Relaxed surfaces of Ca2Ba3As3 (P63/mcm)

Miller indices refer to the conventional cell with roughly a = 9.2 Å, c = 7.0 Å. A slab's termination, or an adsorbate's site, needn't be the most stable one. Unless it was free, the lattice is the bulk crystal's, which may come from another functional.

A (0001) slab (12 As, 12 Ba and 8 Ca atoms, net moment 3.6 μB), relaxed in r2SCAN+rVV10:
32
Lattice="9.1777 0 0 -4.5889 7.9481 0 0 0 29.8985" pbc="T T F"
Ca 4.589 2.649 8.242
Ba -1.054 2.253 9.608
Ba 3.165 5.909 9.608
Ba -2.111 7.734 9.608
As 5.58 0.303 9.77
As 2.061 2.964 9.77
As 6.125 4.681 9.77
Ca 0 5.299 11.439
Ca 4.589 2.649 11.502
Ba 6.822 0.079 13.164
Ba 1.247 2 13.164
As -1.701 3.216 13.189
As 2.655 4.867 13.189
Ba 5.698 5.868 13.164
As -0.953 7.814 13.189
Ca 0 5.299 14.853
Ca 4.589 2.649 15.046
As 5.542 0.135 16.709
Ba -1.109 2.08 16.735
As 1.934 3.081 16.709
As 6.29 4.732 16.709
Ba 3.342 5.948 16.735
Ba -2.233 7.869 16.735
Ca 0 5.299 18.396
Ca 4.589 2.649 18.46
As -1.536 3.267 20.128
As 2.528 4.984 20.128
As -0.992 7.645 20.128
Ba 6.7 0.214 20.291
Ba 1.424 2.039 20.291
Ba 5.643 5.695 20.291
Ca 0 5.299 21.656

A (0001) slab (12 As, 12 Ba and 8 Ca atoms, net moment 3.7 μB), relaxed in r2SCAN+rVV10 with the first 16 atoms held:
32
Lattice="9.1777 0 0 -4.5889 7.9481 0 0 0 28.1362" pbc="T T F"
Ca 4.589 2.649 11.425
Ca 0 5.299 11.425
As 3.635 0 13.187
Ba 6.821 0 13.187
Ba 1.178 2.041 13.187
As -1.818 3.148 13.187
As 2.771 4.8 13.187
Ba -3.411 5.908 13.187
Ca 4.589 2.649 14.949
Ca 0 5.299 14.949
Ba 2.356 0 16.712
As 5.543 0 16.712
Ba -1.178 2.041 16.712
As 1.818 3.148 16.712
As -2.771 4.8 16.712
Ba 3.411 5.908 16.712
Ca 4.589 2.649 7.948
Ca 0 5.299 7.948
As 5.393 0 9.424
As 1.892 3.277 9.424
As -2.697 4.671 9.424
Ba 2.249 0 9.669
Ba -1.125 1.948 9.669
Ba 3.464 6 9.669
Ca 4.589 2.649 18.518
Ca 0 5.299 18.518
As 3.277 0 19.865
As -1.639 2.838 19.865
As 2.95 5.11 19.865
Ba 6.361 0 20.546
Ba 1.408 2.439 20.546
Ba -3.181 5.509 20.546

A (10-10) slab (12 As, 12 Ba and 8 Ca atoms, net moment 2 μB), relaxed in r2SCAN+rVV10 with the first 12 atoms held:
32
Lattice="7.0493 0 0 0 9.1777 0 0 0 29.6557" pbc="T T F"
As 1.762 2.771 12.7
As 5.287 6.406 12.7
Ca 0 0 13.199
Ca 3.525 0 13.199
Ba 5.287 3.411 13.808
Ba 1.762 5.767 13.808
As 5.287 0.954 15.848
Ba 1.762 2.233 15.848
Ba 5.287 6.945 15.848
As 1.762 8.224 15.848
Ba 5.287 3.411 17.889
Ba 1.762 5.767 17.889
Ba 5.314 2.793 7.587
Ba 1.78 6.385 7.587
As 1.758 3.445 8.111
As 5.286 5.732 8.11
Ba 1.816 1.151 10.035
Ba 5.338 8.027 10.034
Ca 0.009 4.573 10.479
Ca 3.534 4.605 10.476
As 5.288 1.915 10.859
As 1.763 7.262 10.859
Ca 0.332 0.123 18.606
Ca 3.857 9.054 18.606
As 2.02 2.812 19.056
As 5.545 6.365 19.056
As 5.585 1.414 20.589
As 2.061 7.763 20.589
Ca 6.968 3.896 20.965
Ca 3.443 5.281 20.966
Ba 2.692 1.43 21.851
Ba 6.217 7.748 21.85

A (11-20) slab (18 As, 18 Ba and 12 Ca atoms, net moment 6 μB), relaxed in r2SCAN+rVV10 with the first 20 atoms held:
48
Lattice="7.0493 0 0 0 15.8962 0 0 0 29.5666" pbc="T T F"
Ca 0 5.299 12.489
Ca 3.525 5.299 12.489
Ca 0 10.597 12.489
Ca 3.525 10.597 12.489
As 1.762 7.948 13.443
Ba 5.287 2.041 13.667
Ba 5.287 13.856 13.667
As 1.762 3.148 14.306
As 1.762 12.748 14.306
Ba 5.287 7.948 14.721
Ba 1.762 0 14.845
As 5.287 4.8 15.26
As 5.287 11.096 15.26
Ba 1.762 5.908 15.9
Ba 1.762 9.989 15.9
As 5.287 0 16.124
Ca 0 2.649 17.078
Ca 3.525 2.649 17.078
Ca 0 13.247 17.078
Ca 3.525 13.247 17.078
Ca 3.124 2.854 8.492
Ca 3.124 13.042 8.492
As 2.373 0 8.834
Ba 5.819 5.56 8.978
Ba 5.819 10.336 8.978
Ba 5.532 0 9.632
As 1.739 4.896 9.985
As 1.739 11 9.985
Ba 2.114 7.948 10.262
As 5.146 3.107 10.756
As 5.146 12.789 10.756
As 5.397 7.948 11.244
Ba 1.59 2.003 11.337
Ba 1.59 13.893 11.337
Ba 5.115 5.945 18.23
Ba 5.115 9.951 18.23
As 1.873 0 18.323
As 1.622 4.841 18.81
As 1.622 11.055 18.81
Ba 5.639 0 19.304
As 5.264 3.052 19.582
As 5.264 12.844 19.582
Ba 2.007 7.948 19.934
Ba 2.294 2.388 20.589
Ba 2.294 13.508 20.589
As 5.897 7.948 20.733
Ca 6.649 5.094 21.075
Ca 6.649 10.802 21.075

A (10-12) slab (24 As, 24 Ba and 16 Ca atoms, net moment 7.5 μB), relaxed in r2SCAN+rVV10 with the first 20 atoms held:
64
Lattice="9.1777 0 0 0 17.3892 0 0 0 28.6881" pbc="T T F"
As 6.406 7.96 12.398
As 7.36 16.655 12.398
As 1.818 6.45 13.068
As 2.771 15.144 13.068
Ba 8 5.437 13.517
Ba 5.767 14.132 13.517
Ca 4.589 0.436 13.807
Ca 0 9.13 13.807
Ba 2.356 3.572 14.344
As 5.543 3.572 14.344
Ba 2.233 12.267 14.344
As 8.224 12.267 14.344
Ca 4.589 6.708 14.881
Ca 0 15.403 14.881
Ba 8 1.707 15.171
Ba 5.767 10.401 15.171
As 1.818 0.694 15.62
As 2.771 9.389 15.62
As 7.36 7.879 16.29
As 6.406 16.573 16.29
Ba 3.088 16.47 6.685
Ca 5.86 3.638 8.004
As 5.129 0.869 8.176
Ca 9.144 12.665 8.699
Ba 7.781 16.464 8.74
Ba 2.148 2.741 8.81
As 3.781 5.55 8.98
As 1.633 15.152 9.101
Ba 6.438 7.245 9.232
As 8.195 4.521 9.466
As 6.754 13.741 9.93
Ba 3.682 12.819 10.037
Ca 1.209 6.156 10.217
Ca 4.21 16.598 10.485
As 1.091 11.137 11.011
Ba 6.758 2.184 11.238
Ba 7.147 10.896 11.313
As 3.571 2.018 11.553
Ca 0.154 14.106 11.642
Ca 4.308 4.925 11.748
Ba 3.391 9.01 11.843
Ba 1.112 0.355 12.219
Ba 3.477 15.484 16.469
Ba 1.198 6.828 16.845
Ca 0.281 10.914 16.94
Ca 4.435 1.732 17.046
As 1.017 13.82 17.135
Ba 6.62 4.943 17.375
Ba 7.008 13.655 17.45
As 3.497 4.702 17.677
Ca 0.379 16.629 18.203
Ca 3.38 9.682 18.471
Ba 0.907 3.02 18.651
As 7.013 2.098 18.758
As 5.572 11.317 19.222
Ba 7.329 8.593 19.456
As 2.956 0.687 19.587
As 0.807 10.289 19.708
Ba 2.441 13.098 19.878
Ba 5.985 16.764 19.948
Ca 4.623 3.173 19.989
As 8.638 14.97 20.512
Ca 7.907 12.2 20.684
Ba 1.5 16.758 22.003
